Relaxed structures from a DFT study of these cases:
- the reaction MoCl4* + H2 → MoHCl3* + HCl on hydroxylated monoclinic ZrO2(-111), with 4.5 bridging OH per nm², carrying the product of MoCl5 → MoCl4* + Cl*
- H2 adsorbed on hydroxylated monoclinic ZrO2(-111), with 4.5 bridging OH per nm², carrying the product of MoCl5 → MoCl4* + Cl*

They can include metastable forms and reference structures, such as a clean host or a free molecule. Learned potentials proposed many of the starting structures, and made any amorphous part.

A slab (Cl5H14MoO78Zr36, net moment 1 μB), relaxed in r2SCAN+rVV10 with the first 45 atoms held:
134
Lattice="11.9703 0 0 -4.9808 11.1149 0 0 0 30" pbc="T T F"
H 0.136 2.003 6.001
H 6.455 5.707 6.001
H 0.808 9.414 6
H 7.439 2.71 6.131
H 1.79 6.416 6.131
H -3.862 10.115 6.135
O -0.314 2.757 6.399
O 6.005 6.461 6.4
O 0.357 10.167 6.4
O 7.946 3.331 6.665
O 2.297 7.037 6.664
O -3.355 10.739 6.665
O 10.665 0.424 7.316
O 5.014 4.129 7.315
O -0.636 7.834 7.316
O 4.15 0.677 7.63
O 8.146 0.699 7.563
Zr 9.684 2.355 7.648
O -1.501 4.382 7.631
O 2.496 4.404 7.561
Zr 4.033 6.059 7.648
O -3.154 8.109 7.562
O 4.819 8.087 7.63
Zr -1.617 9.764 7.648
Zr 3.741 2.632 8.046
Zr -1.91 6.337 8.046
Zr 4.411 10.042 8.046
Zr 6.226 0.108 8.101
Zr 0.575 3.813 8.1
Zr 6.894 7.518 8.101
O 1.75 2.014 8.175
O 8.07 5.719 8.178
O 2.42 9.424 8.178
Zr 0.501 0.4 8.405
Zr 6.821 4.106 8.405
Zr 1.17 7.811 8.405
O 5.89 2.14 8.743
O 0.24 5.845 8.743
O 6.559 9.55 8.743
O -0.659 2.231 9.026
O 5.661 5.936 9.027
O 0.01 9.641 9.027
O 8.57 3.07 9.241
O 2.919 6.775 9.241
O -2.731 10.48 9.24
O 3.799 3.026 9.983
O -1.857 6.69 9.991
O 4.476 10.447 9.989
O 6.686 0.218 10.329
O 1.031 3.902 10.324
O 7.356 7.586 10.309
O 0.232 0.306 10.545
O 6.569 4.018 10.542
O 0.913 7.726 10.547
Zr -0.075 5.732 10.841
Zr 5.528 2.051 10.875
Zr 6.222 9.439 10.865
O 4.236 0.455 10.995
O 4.91 7.883 10.987
O -1.396 4.167 11.06
Zr -0.263 2.331 11.155
Zr 6.036 6.036 11.153
Zr 2.97 7.282 11.249
Zr 0.39 9.763 11.157
Zr -2.682 10.941 11.248
Zr 8.632 3.558 11.273
O 4.093 5.454 11.393
O -1.556 9.109 11.4
O 9.749 1.746 11.457
Zr 8.442 0.159 11.586
Zr 2.818 3.857 11.613
Zr -2.882 7.546 11.58
O 1.785 1.864 11.84
O 8.097 5.546 11.907
O 2.444 9.327 11.869
O 7.316 2.02 12.124
O 1.662 5.702 12.112
O -4 9.364 12.096
O -1.109 6.584 12.442
O 4.501 2.868 12.453
O 5.198 10.284 12.473
O -0.246 2.742 13.217
O 6.14 6.61 13.152
O 0.451 10.254 13.178
O 3.291 7.448 13.359
O -2.319 11 13.356
O 9.022 3.721 13.614
O 8.168 0.121 13.712
O 2.398 3.725 13.714
O -3.187 7.411 13.704
Zr 1.583 1.7 13.97
Zr 7.718 5.511 14.046
Zr 2.175 9.228 14.023
O 6.506 3.896 14.108
O 0.234 0.138 14.16
Zr 7.614 2.095 14.274
Zr 2.131 5.811 14.269
O 0.923 7.601 14.255
Zr -3.567 9.472 14.312
O 4.152 5.332 14.427
Zr -1.043 7.027 14.358
Zr 4.509 3.309 14.534
Zr 5.281 10.659 14.462
O 5.794 1.472 14.738
O 0.107 5.219 14.749
Zr 4.929 7.295 14.737
O 6.459 8.882 14.743
Zr -1.13 3.584 14.807
O -1.46 8.93 14.762
Zr -0.685 10.941 14.779
O 3.314 1.662 15.043
O 3.965 9.191 15.108
O 9.647 1.624 15.26
O -2.424 5.566 15.384
O 0.55 2.498 15.607
O 6.541 6.221 15.739
O 1.025 9.973 15.723
O 3.06 6.803 15.967
O -2.715 10.507 15.984
H 6.197 5.515 16.318
H 9.469 5.465 16.345
H 1.567 10.469 16.358
H 1.801 0.081 16.474
H 0.802 2.58 16.531
H 2.642 7.494 16.494
Cl 7.636 3.143 16.798
Cl 4.472 3.794 16.989
O 7.985 0.215 17.075
Cl 6.086 11.007 17.203
Mo 9.198 1.353 17.255
Cl -1.269 3.642 17.427
H 2.301 2.043 17.969
H 1.692 1.737 18.277
Cl 9.285 1.595 19.532

A slab (Cl5H14MoO78Zr36, net moment 1 μB), relaxed in r2SCAN+rVV10 with the first 45 atoms held:
134
Lattice="11.9703 0 0 -4.9808 11.1149 0 0 0 30" pbc="T T F"
H 0.136 2.003 6.001
H 6.455 5.707 6.001
H 0.808 9.414 6
H 7.439 2.71 6.131
H 1.79 6.416 6.131
H -3.862 10.115 6.135
O -0.314 2.757 6.399
O 6.005 6.461 6.4
O 0.357 10.167 6.4
O 7.946 3.331 6.665
O 2.297 7.037 6.664
O -3.355 10.739 6.665
O 10.665 0.424 7.316
O 5.014 4.129 7.315
O -0.636 7.834 7.316
O 4.15 0.677 7.63
O 8.146 0.699 7.563
Zr 9.684 2.355 7.648
O -1.501 4.382 7.631
O 2.496 4.404 7.561
Zr 4.033 6.059 7.648
O -3.154 8.109 7.562
O 4.819 8.087 7.63
Zr -1.617 9.764 7.648
Zr 3.741 2.632 8.046
Zr -1.91 6.337 8.046
Zr 4.411 10.042 8.046
Zr 6.226 0.108 8.101
Zr 0.575 3.813 8.1
Zr 6.894 7.518 8.101
O 1.75 2.014 8.175
O 8.07 5.719 8.178
O 2.42 9.424 8.178
Zr 0.501 0.4 8.405
Zr 6.821 4.106 8.405
Zr 1.17 7.811 8.405
O 5.89 2.14 8.743
O 0.24 5.845 8.743
O 6.559 9.55 8.743
O -0.659 2.231 9.026
O 5.661 5.936 9.027
O 0.01 9.641 9.027
O 8.57 3.07 9.241
O 2.919 6.775 9.241
O -2.731 10.48 9.24
O 3.798 3.021 9.988
O -1.857 6.696 9.988
O 4.48 10.452 9.989
O 6.685 0.217 10.329
O 1.036 3.9 10.319
O 7.352 7.593 10.31
O 0.236 0.309 10.544
O 6.567 4.019 10.54
O 0.91 7.721 10.549
Zr -0.075 5.73 10.839
Zr 5.532 2.052 10.877
Zr 6.218 9.444 10.87
O 4.237 0.459 11.005
O -1.398 4.168 11.038
O 4.907 7.885 10.989
Zr -0.257 2.33 11.139
Zr 6.031 6.04 11.147
Zr 0.391 9.762 11.161
Zr 8.633 3.561 11.269
Zr 2.967 7.275 11.251
Zr -2.679 10.945 11.254
O 4.091 5.45 11.397
O -1.559 9.112 11.404
O 9.756 1.749 11.463
Zr 8.444 0.16 11.583
Zr 2.819 3.852 11.622
Zr -2.885 7.554 11.574
O 1.791 1.863 11.85
O 8.082 5.553 11.899
O 2.45 9.317 11.857
O 7.323 2.021 12.118
O 1.659 5.69 12.114
O -4.004 9.374 12.098
O -1.126 6.571 12.437
O 4.528 2.893 12.466
O 5.203 10.295 12.482
O -0.215 2.794 13.182
O 6.116 6.601 13.16
O 0.442 10.239 13.174
O 3.299 7.421 13.363
O -2.321 11.015 13.375
O 9.027 3.731 13.583
O 8.15 0.096 13.699
O 2.4 3.725 13.725
O -3.195 7.423 13.694
Zr 1.585 1.711 13.989
Zr 7.708 5.526 14.033
Zr 2.179 9.213 14.005
O 0.225 0.16 14.172
O 6.552 3.88 14.194
O 0.913 7.584 14.207
Zr 7.638 2.071 14.275
Zr 2.12 5.803 14.278
Zr -1.049 7.033 14.347
Zr -3.581 9.479 14.318
O 4.144 5.314 14.517
Zr 5.263 10.684 14.477
Zr 4.537 3.296 14.551
O 5.802 1.438 14.708
Zr -1.147 3.57 14.742
O 0.09 5.221 14.767
Zr 4.927 7.294 14.759
O -1.472 8.928 14.778
O 6.459 8.898 14.783
Zr -0.68 10.942 14.798
O 3.321 1.683 15.064
O 3.967 9.188 15.093
O 9.653 1.625 15.182
O -2.453 5.555 15.369
O 0.52 2.528 15.627
O 6.557 6.222 15.742
O 1.018 9.91 15.677
O 3.024 6.827 15.977
O -2.751 10.499 15.996
H 6.207 5.477 16.277
H 9.405 5.556 16.329
H 0.364 2.039 16.445
H 1.528 10.348 16.382
H 1.759 0.044 16.517
O 7.791 2.542 16.538
H 2.607 7.534 16.482
Cl 4.935 3.701 17.006
H 4.643 0.901 17.197
Cl 11.049 0.232 17.258
Mo 9.064 1.723 17.344
H 4.452 0.196 17.375
Cl -1.435 3.676 17.433
Cl 2.962 10.822 17.731
Cl 8.91 2.064 19.588

A slab (Cl5H12MoO78Zr36, net moment 1 μB), relaxed in r2SCAN+rVV10 with the first 45 atoms held:
132
Lattice="11.9703 0 0 -4.9808 11.1149 0 0 0 30" pbc="T T F"
H 0.136 2.003 6.001
H 6.455 5.707 6.001
H 0.808 9.414 6
H 7.439 2.71 6.131
H 1.79 6.416 6.131
H -3.862 10.115 6.135
O -0.314 2.757 6.399
O 6.005 6.461 6.4
O 0.357 10.167 6.4
O 7.946 3.331 6.665
O 2.297 7.037 6.664
O -3.355 10.739 6.665
O 10.665 0.424 7.316
O 5.014 4.129 7.315
O -0.636 7.834 7.316
O 4.15 0.677 7.63
O 8.146 0.699 7.563
Zr 9.684 2.355 7.648
O -1.501 4.382 7.631
O 2.496 4.404 7.561
Zr 4.033 6.059 7.648
O -3.154 8.109 7.562
O 4.819 8.087 7.63
Zr -1.617 9.764 7.648
Zr 3.741 2.632 8.046
Zr -1.91 6.337 8.046
Zr 4.411 10.042 8.046
Zr 6.226 0.108 8.101
Zr 0.575 3.813 8.1
Zr 6.894 7.518 8.101
O 1.75 2.014 8.175
O 8.07 5.719 8.178
O 2.42 9.424 8.178
Zr 0.501 0.4 8.405
Zr 6.821 4.106 8.405
Zr 1.17 7.811 8.405
O 5.89 2.14 8.743
O 0.24 5.845 8.743
O 6.559 9.55 8.743
O -0.659 2.231 9.026
O 5.661 5.936 9.027
O 0.01 9.641 9.027
O 8.57 3.07 9.241
O 2.919 6.775 9.241
O -2.731 10.48 9.24
O 3.798 3.021 9.989
O -1.857 6.695 9.989
O 4.479 10.449 9.99
O 6.686 0.215 10.329
O 1.036 3.9 10.32
O 7.352 7.594 10.311
O 0.236 0.309 10.543
O 6.567 4.018 10.54
O 0.911 7.72 10.548
Zr -0.075 5.729 10.839
Zr 5.531 2.052 10.879
Zr 6.218 9.445 10.871
O 4.237 0.458 11.003
O -1.398 4.167 11.041
O 4.907 7.885 10.991
Zr -0.257 2.33 11.14
Zr 6.031 6.039 11.148
Zr 0.392 9.76 11.155
Zr 8.632 3.56 11.27
Zr 2.968 7.274 11.253
Zr -2.68 10.946 11.251
O 4.091 5.451 11.398
O -1.56 9.113 11.401
O 9.755 1.748 11.461
Zr 8.444 0.159 11.585
Zr 2.82 3.851 11.625
Zr -2.885 7.554 11.575
O 1.789 1.864 11.851
O 8.082 5.552 11.898
O 2.45 9.316 11.863
O 7.323 2.019 12.118
O 1.659 5.69 12.116
O -4.004 9.375 12.102
O -1.124 6.573 12.436
O 4.526 2.889 12.47
O 5.206 10.299 12.485
O -0.218 2.785 13.185
O 6.114 6.601 13.159
O 0.446 10.24 13.165
O 3.294 7.424 13.367
O -2.325 11.019 13.367
O 9.027 3.73 13.583
O 8.148 0.095 13.701
O 2.4 3.723 13.729
O -3.2 7.419 13.694
Zr 1.585 1.713 13.991
Zr 7.705 5.525 14.033
Zr 2.174 9.214 14.012
O 0.23 0.157 14.187
O 6.55 3.879 14.189
O 0.912 7.586 14.223
Zr 7.637 2.071 14.276
Zr 2.12 5.803 14.281
Zr -1.051 7.028 14.346
Zr -3.58 9.478 14.319
O 4.143 5.314 14.509
Zr 5.264 10.683 14.481
Zr 4.538 3.295 14.562
O 5.801 1.437 14.706
Zr -1.149 3.567 14.744
O -1.473 8.927 14.748
O 0.089 5.217 14.762
Zr 4.926 7.292 14.76
O 6.46 8.897 14.786
Zr -0.684 10.942 14.768
O 3.322 1.676 15.075
O 3.965 9.188 15.096
O 9.654 1.623 15.182
O -2.455 5.554 15.371
O 0.523 2.531 15.63
O 6.554 6.22 15.741
O 0.991 9.931 15.688
O 3.03 6.822 15.981
O -2.709 10.498 15.995
H 6.201 5.474 16.276
H 9.403 5.554 16.33
H 1.509 10.379 16.382
H 1.814 0.054 16.513
H 0.378 2.054 16.457
O 7.796 2.549 16.534
H 2.614 7.525 16.491
Cl 4.944 3.721 17.002
Cl 11.043 0.234 17.262
Mo 9.063 1.726 17.345
Cl -1.432 3.677 17.433
Cl 2.953 10.829 17.725
Cl 8.906 2.069 19.587

A slab (Cl5H12MoO78Zr36, net moment 1 μB), relaxed in r2SCAN+rVV10 with the first 45 atoms held:
132
Lattice="11.9703 0 0 -4.9808 11.1149 0 0 0 30" pbc="T T F"
H 0.136 2.003 6.001
H 6.455 5.707 6.001
H 0.808 9.414 6
H 7.439 2.71 6.131
H 1.79 6.416 6.131
H -3.862 10.115 6.135
O -0.314 2.757 6.399
O 6.005 6.461 6.4
O 0.357 10.167 6.4
O 7.946 3.331 6.665
O 2.297 7.037 6.664
O -3.355 10.739 6.665
O 10.665 0.424 7.316
O 5.014 4.129 7.315
O -0.636 7.834 7.316
O 4.15 0.677 7.63
O 8.146 0.699 7.563
Zr 9.684 2.355 7.648
O -1.501 4.382 7.631
O 2.496 4.404 7.561
Zr 4.033 6.059 7.648
O -3.154 8.109 7.562
O 4.819 8.087 7.63
Zr -1.617 9.764 7.648
Zr 3.741 2.632 8.046
Zr -1.91 6.337 8.046
Zr 4.411 10.042 8.046
Zr 6.226 0.108 8.101
Zr 0.575 3.813 8.1
Zr 6.894 7.518 8.101
O 1.75 2.014 8.175
O 8.07 5.719 8.178
O 2.42 9.424 8.178
Zr 0.501 0.4 8.405
Zr 6.821 4.106 8.405
Zr 1.17 7.811 8.405
O 5.89 2.14 8.743
O 0.24 5.845 8.743
O 6.559 9.55 8.743
O -0.659 2.231 9.026
O 5.661 5.936 9.027
O 0.01 9.641 9.027
O 8.57 3.07 9.241
O 2.919 6.775 9.241
O -2.731 10.48 9.24
O 3.798 3.026 9.983
O -1.857 6.689 9.992
O 4.475 10.448 9.989
O 6.685 0.218 10.329
O 1.031 3.902 10.324
O 7.356 7.586 10.309
O 0.232 0.306 10.545
O 6.569 4.018 10.542
O 0.913 7.726 10.547
Zr -0.074 5.732 10.841
Zr 5.527 2.052 10.875
Zr 6.222 9.439 10.865
O 4.236 0.455 10.995
O 4.91 7.883 10.986
O -1.395 4.166 11.061
Zr -0.263 2.331 11.155
Zr 6.036 6.036 11.153
Zr 2.97 7.282 11.249
Zr 0.39 9.763 11.157
Zr -2.682 10.941 11.248
Zr 8.632 3.558 11.272
O 4.093 5.454 11.392
O -1.556 9.108 11.4
O 9.749 1.746 11.456
Zr 8.442 0.159 11.586
Zr 2.818 3.857 11.614
Zr -2.882 7.546 11.58
O 1.785 1.864 11.841
O 8.097 5.545 11.907
O 2.443 9.327 11.869
O 7.316 2.021 12.124
O 1.662 5.702 12.112
O -4 9.363 12.095
O -1.109 6.585 12.442
O 4.501 2.868 12.452
O 5.198 10.284 12.473
O -0.247 2.739 13.219
O 6.141 6.611 13.151
O 0.451 10.255 13.178
O 3.291 7.449 13.358
O -2.32 10.999 13.356
O 9.023 3.721 13.614
O 8.168 0.121 13.712
O 2.397 3.724 13.715
O -3.186 7.411 13.703
Zr 1.584 1.7 13.971
Zr 7.717 5.511 14.046
Zr 2.175 9.228 14.023
O 6.506 3.896 14.107
O 0.233 0.139 14.161
Zr 7.614 2.095 14.275
Zr 2.131 5.811 14.269
O 0.923 7.601 14.255
Zr -3.568 9.471 14.311
O 4.151 5.333 14.423
Zr -1.043 7.028 14.359
Zr 4.509 3.309 14.537
Zr 5.28 10.659 14.463
O 5.795 1.472 14.738
Zr 4.929 7.295 14.736
O 6.458 8.881 14.741
Zr -1.132 3.584 14.806
O 0.107 5.218 14.751
O -1.461 8.93 14.764
Zr -0.685 10.941 14.778
O 3.315 1.66 15.04
O 3.964 9.191 15.108
O 9.648 1.625 15.26
O -2.424 5.567 15.383
O 0.554 2.494 15.615
O 6.539 6.22 15.738
O 1.025 9.973 15.723
O 3.061 6.802 15.966
O -2.724 10.506 15.985
H 6.194 5.515 16.316
H 9.469 5.465 16.344
H 1.566 10.469 16.359
H 1.775 0.074 16.465
H 0.815 2.643 16.527
H 2.644 7.492 16.494
Cl 7.638 3.146 16.798
Cl 4.47 3.795 16.985
O 7.981 0.218 17.074
Cl 6.08 11.002 17.203
Mo 9.196 1.354 17.256
Cl -1.268 3.647 17.426
Cl 9.283 1.598 19.531

A slab (Cl4H13MoO78Zr36, net moment 1 μB), relaxed in r2SCAN+rVV10 with the first 45 atoms held:
132
Lattice="11.9703 0 0 -4.9808 11.1149 0 0 0 30" pbc="T T F"
H 0.136 2.003 6.001
H 6.455 5.707 6.001
H 0.808 9.414 6
H 7.439 2.71 6.131
H 1.79 6.416 6.131
H -3.862 10.115 6.135
O -0.314 2.757 6.399
O 6.005 6.461 6.4
O 0.357 10.167 6.4
O 7.946 3.331 6.665
O 2.297 7.037 6.664
O -3.355 10.739 6.665
O 10.665 0.424 7.316
O 5.014 4.129 7.315
O -0.636 7.834 7.316
O 4.15 0.677 7.63
O 8.146 0.699 7.563
Zr 9.684 2.355 7.648
O -1.501 4.382 7.631
O 2.496 4.404 7.561
Zr 4.033 6.059 7.648
O -3.154 8.109 7.562
O 4.819 8.087 7.63
Zr -1.617 9.764 7.648
Zr 3.741 2.632 8.046
Zr -1.91 6.337 8.046
Zr 4.411 10.042 8.046
Zr 6.226 0.108 8.101
Zr 0.575 3.813 8.1
Zr 6.894 7.518 8.101
O 1.75 2.014 8.175
O 8.07 5.719 8.178
O 2.42 9.424 8.178
Zr 0.501 0.4 8.405
Zr 6.821 4.106 8.405
Zr 1.17 7.811 8.405
O 5.89 2.14 8.743
O 0.24 5.845 8.743
O 6.559 9.55 8.743
O -0.659 2.231 9.026
O 5.661 5.936 9.027
O 0.01 9.641 9.027
O 8.57 3.07 9.241
O 2.919 6.775 9.241
O -2.731 10.48 9.24
O 3.796 3.021 9.987
O -1.86 6.691 9.992
O 4.479 10.448 9.987
O 6.68 0.21 10.323
O 1.035 3.898 10.321
O 7.354 7.596 10.311
O 0.237 0.307 10.544
O 6.565 4.023 10.539
O 0.91 7.721 10.549
Zr -0.077 5.728 10.84
Zr 5.532 2.053 10.877
Zr 6.225 9.441 10.86
O 4.238 0.455 11.01
O 4.908 7.888 10.991
Zr -0.259 2.329 11.144
O -1.393 4.164 11.055
Zr 6.031 6.04 11.148
Zr 0.389 9.758 11.158
Zr 8.628 3.559 11.273
Zr 2.967 7.274 11.252
Zr -2.68 10.943 11.255
O 4.091 5.451 11.397
O -1.563 9.112 11.401
O 9.756 1.745 11.455
Zr 8.432 0.167 11.572
Zr 2.82 3.85 11.622
Zr -2.885 7.552 11.585
O 1.787 1.86 11.856
O 8.083 5.555 11.899
O 2.448 9.318 11.861
O 7.323 2.02 12.095
O 1.656 5.689 12.115
O -4.007 9.375 12.112
O -1.117 6.579 12.443
O 4.518 2.884 12.462
O 5.212 10.309 12.468
O -0.223 2.754 13.207
O 6.121 6.613 13.157
O 0.438 10.221 13.18
O 3.286 7.417 13.36
O -2.321 11.013 13.377
O 9.028 3.726 13.572
O 8.141 0.097 13.686
O 2.402 3.72 13.727
O -3.193 7.418 13.706
Zr 1.591 1.711 13.994
Zr 7.708 5.515 14.034
Zr 2.173 9.209 14.008
O 0.235 0.157 14.237
O 6.545 3.878 14.157
O 0.913 7.587 14.246
Zr 7.655 2.07 14.293
Zr 2.118 5.8 14.278
Zr -3.571 9.476 14.338
Zr -1.048 7.013 14.36
Zr 5.253 10.692 14.428
O 4.146 5.313 14.499
Zr 4.545 3.293 14.551
O 5.795 1.439 14.692
Zr -1.163 3.526 14.764
O 0.096 5.206 14.78
Zr 4.93 7.288 14.751
O -1.464 8.918 14.783
O 6.465 8.91 14.816
Zr -0.676 10.942 14.784
O 9.735 1.607 15.125
O 3.318 1.678 15.086
O 3.973 9.181 15.057
O -2.456 5.53 15.368
O 0.536 2.502 15.661
O 6.554 6.211 15.739
O 1.043 9.967 15.722
O 3.035 6.818 15.978
O -2.696 10.511 16.011
H 6.202 5.469 16.276
H 9.405 5.526 16.329
O 7.856 2.61 16.396
H 1.571 10.421 16.397
H 1.832 0.117 16.463
H 0.896 2.785 16.506
H 2.611 7.521 16.484
Cl 4.894 3.72 17
H 10.607 1.1 17.192
Mo 9.098 1.875 17.41
Cl -1.383 3.785 17.504
Cl 3.437 10.785 17.637
Cl 8.732 2.215 19.623
